Relaxed structures: Fd-3m ZnFe2O4(100) on I-42m Cu2CdSiTe4(001)

1 cell of ZnFe2O4(100) on 1 of Cu2CdSiTe4(001), with [01-1] along [100]; the film is strained by +3.3% and +2.5% in the plane and −3.9% along its normal. The learned potential PET-MAD placed the film on the substrate, for up to three pairs of terminations. DFT then relaxed up to 6 Å on each side of the interface, with the rest of the substrate held and the rest of the film rigid, and the same atoms of each slab alone.

The interface (4 Cd, 8 Cu, 22 Fe, 44 O, 4 Si, 16 Te and 11 Zn atoms), relaxed in r2SCAN+rVV10:
109
Lattice="6.1193 0 0 0 6.1193 0 0 0 60.48" pbc="T T F"
Cu 3.054 0.032 7.863
Te 4.938 1.543 7.871
Te 1.202 4.6 7.867
Cd 3.054 3.055 9.408
Si 6.117 0.001 9.503
Te 1.423 1.406 11.077
Te 4.691 4.713 11.072
Cu 3.06 0 12.425
Cu 0 3.06 12.425
Te 4.465 1.655 13.781
Te 1.655 4.465 13.781
Cd 0 0 15.372
Si 3.06 3.06 15.372
Te 1.655 1.655 16.963
Te 4.465 4.465 16.963
Cu 3.06 0 18.319
Cu 0 3.06 18.319
Te 4.714 1.405 19.675
Te 1.405 4.714 19.675
Si 0 0 21.266
Cd 3.06 3.06 21.266
Te 1.405 1.405 22.857
Te 4.714 4.714 22.857
Cu 3.06 0 24.213
Cu 0 3.06 24.213
Te 4.455 1.654 25.576
Te 1.644 4.475 25.552
Cd 0.085 0.068 27.168
Si 3.055 3.099 27.157
Te 4.654 4.353 28.657
Te 1.766 1.628 28.771
Cu 5.539 2.128 29.365
O 1.547 4.883 30.085
Fe 3.053 5.823 30.327
O 4.507 0.969 30.38
Zn 0.498 4.455 31.549
Fe 4.603 1.443 32.202
O 0.095 2.744 32.331
O 3.015 6.049 32.281
O 0.105 0.051 32.423
O 3.074 2.645 32.372
Fe 1.677 1.374 32.532
Zn 3.072 4.35 33.356
O 4.785 1.378 34.303
O 1.392 1.38 34.425
Fe 6.109 2.886 34.37
O 1.361 4.423 34.38
O 4.763 4.412 34.382
Fe 6.083 5.957 34.358
Zn 3.126 1.375 35.401
O 0.094 3.088 36.357
O 3.154 3.088 36.408
Fe 1.535 4.434 36.382
Fe 4.595 4.435 36.38
O 2.98 5.779 36.407
O 6.04 5.778 36.356
Zn 0.007 1.374 37.388
O 1.72 1.287 38.419
O 4.412 1.461 38.418
Fe 3.068 2.904 38.395
O 1.72 4.347 38.37
O 4.413 4.522 38.37
Fe 3.066 5.962 38.395
Zn 0.007 4.435 39.401
O 0.094 0.029 40.434
O 3.154 0.028 40.383
Fe 1.535 1.375 40.406
Fe 4.595 1.375 40.408
O 2.98 2.719 40.382
O 6.04 2.719 40.433
Zn 3.067 4.434 41.414
O 4.78 1.287 42.396
O 1.354 1.462 42.395
Fe 0.007 2.903 42.421
O 4.78 4.346 42.445
O 1.352 4.521 42.444
Fe 0.008 5.964 42.421
Zn 3.066 1.375 43.427
O 0.094 3.088 44.409
Fe 1.535 4.434 44.434
Fe 4.595 4.435 44.432
O 6.04 5.778 44.408
O 3.154 3.088 44.459
O 2.98 5.779 44.459
Zn 0.007 1.374 45.44
Fe 3.068 2.904 46.447
O 1.72 4.347 46.422
O 4.413 4.522 46.421
Fe 3.066 5.962 46.447
O 1.72 1.287 46.471
O 4.412 1.461 46.47
Zn 0.01 4.501 47.431
O 0.046 2.714 48.324
O 3.07 0.039 48.397
Fe 1.536 1.34 48.422
Fe 4.617 1.369 48.413
O 3.034 2.703 48.386
O 0.013 0.057 48.534
Zn 2.937 4.439 49.382
Fe 0.04 3.031 50.187
O 4.824 1.529 50.334
O 4.715 4.358 50.319
O 1.379 1.474 50.441
O 1.254 4.462 50.412
Fe 0.03 5.997 50.584
Zn 3.106 1.96 51.254
Fe 4.437 4.471 52.231
O 5.513 5.848 52.358
O 3.463 3.113 52.679

The strained slab of Fd-3m ZnFe2O4(100) alone (22 Fe, 44 O and 11 Zn atoms), relaxed in r2SCAN+rVV10:
77
Lattice="6.1193 0 0 0 6.1193 0 0 0 35.84" pbc="T T F"
O 1.696 4.812 6.649
O 4.395 0.866 6.852
Fe 3.171 5.67 7.022
Zn 0.566 4.463 8.072
Fe 4.649 1.464 8.596
O 0.111 2.749 8.826
O 0.12 0.065 8.913
O 3.097 2.644 8.873
O 3.012 6.045 8.898
Fe 1.698 1.387 9.066
Zn 3.061 4.312 9.924
O 4.793 1.383 10.804
O 1.395 1.39 10.944
Fe 6.09 2.874 10.877
O 1.344 4.422 10.894
O 4.763 4.41 10.895
Fe 6.063 5.965 10.855
Zn 3.137 1.37 11.906
O 0.089 3.088 12.864
O 3.149 3.088 12.915
Fe 1.53 4.434 12.89
Fe 4.589 4.435 12.888
O 2.975 5.779 12.915
O 6.034 5.778 12.864
Zn 0.002 1.374 13.896
O 1.715 1.286 14.927
O 4.407 1.461 14.926
Fe 3.063 2.904 14.903
O 1.715 4.347 14.878
O 4.408 4.522 14.877
Fe 3.061 5.962 14.903
Zn 0.001 4.435 15.909
O 0.089 0.029 16.941
O 3.149 0.028 16.89
Fe 1.53 1.375 16.914
Fe 4.59 1.375 16.916
O 2.975 2.718 16.89
O 6.035 2.719 16.941
Zn 3.062 4.434 17.922
O 4.775 1.287 18.904
O 1.348 1.462 18.903
Fe 0.001 2.903 18.929
Fe 0.003 5.963 18.929
O 4.775 4.346 18.953
O 1.347 4.52 18.952
Zn 3.061 1.375 19.935
O 0.089 3.088 20.916
Fe 1.53 4.434 20.942
Fe 4.589 4.435 20.94
O 6.034 5.778 20.916
O 3.149 3.088 20.967
O 2.975 5.779 20.966
Zn 0.002 1.374 21.948
O 1.715 4.347 22.93
O 4.408 4.522 22.929
O 1.715 1.286 22.979
O 4.407 1.461 22.978
Fe 3.063 2.904 22.955
Fe 3.061 5.962 22.955
Zn 0.004 4.501 23.938
O 0.041 2.713 24.832
O 3.065 0.039 24.904
Fe 1.531 1.34 24.93
Fe 4.611 1.369 24.921
O 3.029 2.703 24.893
O 0.008 0.057 25.042
Zn 2.931 4.439 25.89
Fe 0.034 3.031 26.694
O 4.819 1.529 26.842
O 4.709 4.357 26.827
O 1.373 1.474 26.949
O 1.249 4.462 26.92
Fe 0.024 5.997 27.092
Zn 3.101 1.959 27.762
Fe 4.431 4.471 28.739
O 5.507 5.848 28.866
O 3.458 3.113 29.187

The interface (4 Cd, 8 Cu, 22 Fe, 44 O, 4 Si, 16 Te and 11 Zn atoms), relaxed in r2SCAN+rVV10:
109
Lattice="6.1193 0 0 0 6.1193 0 0 0 60.48" pbc="T T F"
Cu 3.054 0.032 7.734
Te 4.938 1.543 7.742
Te 1.202 4.6 7.739
Cd 3.054 3.055 9.279
Si 6.117 0.001 9.374
Te 1.423 1.406 10.948
Te 4.691 4.713 10.943
Cu 3.06 0 12.296
Cu 0 3.06 12.296
Te 4.465 1.655 13.652
Te 1.655 4.465 13.652
Cd 0 0 15.243
Si 3.06 3.06 15.243
Te 1.655 1.655 16.834
Te 4.465 4.465 16.834
Cu 3.06 0 18.19
Cu 0 3.06 18.19
Te 4.714 1.405 19.546
Te 1.405 4.714 19.546
Si 0 0 21.137
Cd 3.06 3.06 21.137
Te 1.405 1.405 22.728
Te 4.714 4.714 22.728
Cu 3.06 0 24.084
Cu 0 3.06 24.084
Te 4.465 1.63 25.446
Te 1.624 4.517 25.418
Si 2.948 3.021 26.985
Cd 0.045 0.054 27.14
Te 4.696 4.096 28.529
Te 1.905 1.501 28.694
Cu 5.543 1.899 29.404
O 1.851 5.663 30.384
O 5.013 0.49 30.54
Fe 3.599 5.451 30.609
Zn 0.479 0.052 31.573
O 3.59 4.545 32.335
O 0.556 1.831 32.515
O 0.446 4.425 32.542
O 3.522 1.912 32.551
Fe 5.053 3.041 32.595
Fe 2.103 3.175 32.591
Zn 3.558 0.153 33.484
O 1.867 0.085 34.513
O 5.253 0.11 34.513
Fe 0.534 1.623 34.518
O 5.253 3.141 34.537
O 1.877 3.194 34.524
Fe 0.47 4.704 34.501
Zn 3.565 3.159 35.582
Fe 2.027 0.099 36.531
Fe 5.086 0.098 36.53
O 0.586 1.445 36.506
O 0.412 4.874 36.505
O 3.645 1.445 36.557
O 3.472 4.873 36.556
Zn 0.499 3.159 37.537
O 4.905 0.011 38.519
O 2.212 0.186 38.52
Fe 3.559 1.629 38.544
Fe 3.558 4.69 38.544
O 4.903 3.072 38.568
O 2.212 3.247 38.569
Zn 0.498 0.098 39.551
O 3.471 1.815 40.531
O 3.645 4.505 40.532
O 0.412 1.814 40.582
Fe 2.027 3.158 40.556
Fe 5.087 3.158 40.557
O 0.586 4.504 40.583
Zn 3.558 0.099 41.563
O 1.845 3.071 42.545
O 5.272 3.246 42.546
O 1.844 0.013 42.594
O 5.271 0.187 42.595
Fe 0.498 1.63 42.57
Fe 0.5 4.689 42.571
Zn 3.558 3.158 43.577
Fe 2.027 0.099 44.583
Fe 5.086 0.098 44.582
O 0.586 1.445 44.558
O 3.645 1.445 44.609
O 0.412 4.874 44.557
O 3.472 4.873 44.608
Zn 0.499 3.159 45.589
O 4.905 0.011 46.571
O 2.212 0.186 46.571
Fe 3.559 1.629 46.596
O 4.903 3.072 46.62
O 2.212 3.247 46.621
Fe 3.558 4.69 46.596
Zn 0.499 0.103 47.537
O 0.487 1.816 48.55
O 3.551 1.815 48.55
O 0.502 4.509 48.547
O 3.565 4.502 48.548
Fe 2.03 3.157 48.577
Fe 5.096 3.162 48.569
Zn 3.474 0.093 49.541
Fe 0.488 1.589 50.467
O 1.809 3.151 50.539
O 5.365 3.179 50.513
Fe 0.537 4.741 50.46
O 1.738 0.128 50.568
O 5.272 0.078 50.705
Zn 3.594 3.165 51.678
Fe 4.029 0.141 52.348
O 3.42 4.709 52.669
O 4.099 1.779 52.803

The strained slab of Fd-3m ZnFe2O4(100) alone (22 Fe, 44 O and 11 Zn atoms), relaxed in r2SCAN+rVV10:
77
Lattice="6.1193 0 0 0 6.1193 0 0 0 35.84" pbc="T T F"
O 2.057 0.043 6.73
O 5.144 0.132 6.782
Fe 3.588 0.046 7.445
Zn 0.556 0.071 7.832
O 3.565 1.735 8.682
O 3.545 4.595 8.655
O 0.597 1.832 8.83
O 0.511 4.438 8.849
Fe 2.136 3.149 8.897
Fe 5.09 3.088 8.862
Zn 3.553 0.091 10.037
Fe 0.491 1.653 10.816
O 1.926 3.175 10.828
Fe 0.491 4.682 10.826
O 1.847 0.078 10.89
O 5.274 0.109 10.872
O 5.245 3.163 10.851
Zn 3.582 3.167 11.932
Fe 2.036 0.105 12.88
Fe 5.095 0.105 12.879
O 0.595 1.452 12.855
O 3.654 1.451 12.906
O 0.421 4.881 12.854
O 3.481 4.88 12.905
Zn 0.508 3.166 13.886
O 4.914 0.018 14.868
O 2.221 0.193 14.869
Fe 3.568 1.636 14.894
O 4.912 3.079 14.917
O 2.221 3.253 14.918
Fe 3.567 4.696 14.894
Zn 0.507 0.105 15.9
O 0.421 1.82 16.931
O 3.48 1.821 16.88
Fe 2.036 3.164 16.905
Fe 5.095 3.165 16.907
O 0.595 4.511 16.932
O 3.654 4.511 16.881
Zn 3.567 0.106 17.912
O 1.853 0.019 18.943
O 5.28 0.194 18.944
Fe 0.507 1.637 18.919
O 1.854 3.077 18.894
O 5.28 3.252 18.895
Fe 0.509 4.695 18.92
Zn 3.567 3.165 19.926
Fe 2.036 0.105 20.933
Fe 5.095 0.105 20.931
O 0.595 1.452 20.907
O 0.421 4.881 20.906
O 3.654 1.451 20.958
O 3.481 4.88 20.957
Zn 0.508 3.166 21.938
O 4.914 0.018 22.92
O 2.221 0.193 22.921
Fe 3.568 1.636 22.946
Fe 3.567 4.696 22.945
O 4.912 3.079 22.969
O 2.221 3.253 22.97
Zn 0.507 0.11 23.886
O 0.496 1.822 24.899
O 3.559 1.822 24.899
Fe 2.038 3.163 24.927
Fe 5.105 3.169 24.919
O 0.511 4.516 24.896
O 3.574 4.509 24.897
Zn 3.483 0.1 25.89
Fe 0.497 1.595 26.816
Fe 0.546 4.747 26.809
O 1.747 0.134 26.917
O 1.818 3.157 26.888
O 5.374 3.185 26.862
O 5.281 0.084 27.054
Zn 3.603 3.171 28.027
Fe 4.038 0.147 28.698
O 3.429 4.715 29.019
O 4.108 1.786 29.152
